Relaxed structures: P-3m1 Sc2C(0001) on Fm-3m Cu(111)

4 cells of Sc2C(0001) on 7 of Cu(111), with [1-210] along [2-31]; the film is strained by +0.5% and +0.5% in the plane and +0.2% along its normal. The learned potential PET-MAD placed the film on the substrate, for up to three pairs of terminations. DFT then relaxed up to 6 Å on each side of the interface, with the rest of the substrate held and the rest of the film rigid, and the same atoms of each slab alone.

The interface (12 C, 42 Cu and 24 Sc atoms), relaxed in r2SCAN+rVV10:
78
Lattice="-1.262 6.5574 0 -5.0479 -4.3716 0 0 0 40.32" pbc="T T F"
Cu -5.047 -1.462 7.143
Cu -2.523 -1.462 7.143
Cu -3.785 0.724 7.143
Cu -1.261 0.724 7.143
Cu -5.047 2.91 7.143
Cu -2.523 2.91 7.143
Cu -1.261 5.095 7.143
Cu -5.048 -2.92 9.17
Cu -3.786 -0.734 9.17
Cu -1.262 -0.734 9.17
Cu -5.048 1.452 9.17
Cu -2.524 1.452 9.17
Cu -3.786 3.638 9.17
Cu -1.262 3.638 9.17
Cu -3.781 -2.184 11.203
Cu -5.043 0.002 11.203
Cu -2.519 0.002 11.203
Cu -6.305 2.188 11.203
Cu -3.781 2.188 11.203
Cu -1.257 2.188 11.203
Cu -2.519 4.374 11.203
Cu -2.526 -1.449 13.248
Cu -2.521 2.915 13.247
Cu -1.256 5.107 13.249
Cu -5.041 -1.456 13.254
Cu -3.785 0.734 13.272
Cu -1.258 0.739 13.251
Cu -5.052 2.917 13.253
Cu -5.043 -2.913 15.318
Cu -3.791 -0.735 15.324
Cu -1.264 -0.709 15.272
Cu -5.043 1.472 15.327
Cu -2.503 1.453 15.318
Cu -3.787 3.629 15.266
Cu -1.238 3.647 15.274
Cu -2.519 4.381 17.226
Cu -3.747 -2.272 17.39
Cu -2.567 -0.061 17.403
Cu -0.071 0.021 17.411
Cu -5.072 0.08 17.414
Cu -3.681 2.178 17.394
Cu -1.192 2.257 17.404
Sc -4.344 -1.116 19.792
Sc -1.817 1.057 19.794
Sc -4.966 2.156 19.792
Sc -2.443 4.34 19.8
C -3.075 -2.579 21.023
C -0.552 -0.397 21.027
C -3.708 0.697 21.036
C -1.185 2.883 21.026
Sc -4.969 -2.942 22.24
Sc -2.447 -0.757 22.241
Sc -5.599 0.336 22.242
Sc -3.078 2.519 22.241
Sc -4.352 -1.118 25.436
Sc -1.828 1.068 25.436
Sc -4.983 2.161 25.436
Sc -2.459 4.347 25.436
C -3.088 -2.575 26.669
C -0.564 -0.39 26.669
C -3.719 0.703 26.669
C -1.195 2.889 26.669
Sc -4.981 -2.941 27.898
Sc -2.457 -0.755 27.898
Sc -5.612 0.338 27.898
Sc -3.088 2.524 27.898
Sc -4.34 -1.114 30.911
Sc -1.816 1.072 30.911
Sc -4.971 2.165 30.911
Sc -2.447 4.351 30.911
C -3.077 -2.573 32.179
C -0.553 -0.387 32.179
C -3.708 0.706 32.179
C -1.184 2.892 32.179
Sc -4.969 -2.938 33.333
Sc -2.445 -0.752 33.333
Sc -5.6 0.34 33.333
Sc -3.076 2.526 33.333

The strained slab of P-3m1 Sc2C(0001) alone (12 C and 24 Sc atoms), relaxed in r2SCAN+rVV10:
36
Lattice="-1.262 6.5574 0 -5.0479 -4.3716 0 0 0 26.88" pbc="T T F"
Sc -4.342 -1.134 6.71
Sc -1.818 1.051 6.71
Sc -4.973 2.144 6.71
Sc -2.449 4.33 6.71
C -3.081 -2.594 7.787
C -0.557 -0.408 7.787
C -3.712 0.685 7.787
C -1.188 2.87 7.787
Sc -4.973 -2.957 9.116
Sc -2.449 -0.771 9.116
Sc -5.604 0.322 9.116
Sc -3.08 2.508 9.116
Sc -4.35 -1.118 12.215
Sc -1.826 1.068 12.215
Sc -4.981 2.16 12.215
Sc -2.457 4.346 12.215
C -3.085 -2.576 13.448
C -0.561 -0.39 13.448
C -3.716 0.703 13.448
C -1.192 2.889 13.448
Sc -4.979 -2.941 14.677
Sc -2.455 -0.755 14.677
Sc -5.61 0.338 14.677
Sc -3.086 2.523 14.677
Sc -4.337 -1.114 17.69
Sc -1.813 1.072 17.69
Sc -4.968 2.164 17.69
Sc -2.445 4.35 17.69
C -3.075 -2.573 18.958
C -0.551 -0.387 18.958
C -3.706 0.705 18.958
C -1.182 2.891 18.958
Sc -4.967 -2.939 20.112
Sc -2.443 -0.753 20.112
Sc -5.598 0.34 20.112
Sc -3.074 2.526 20.112
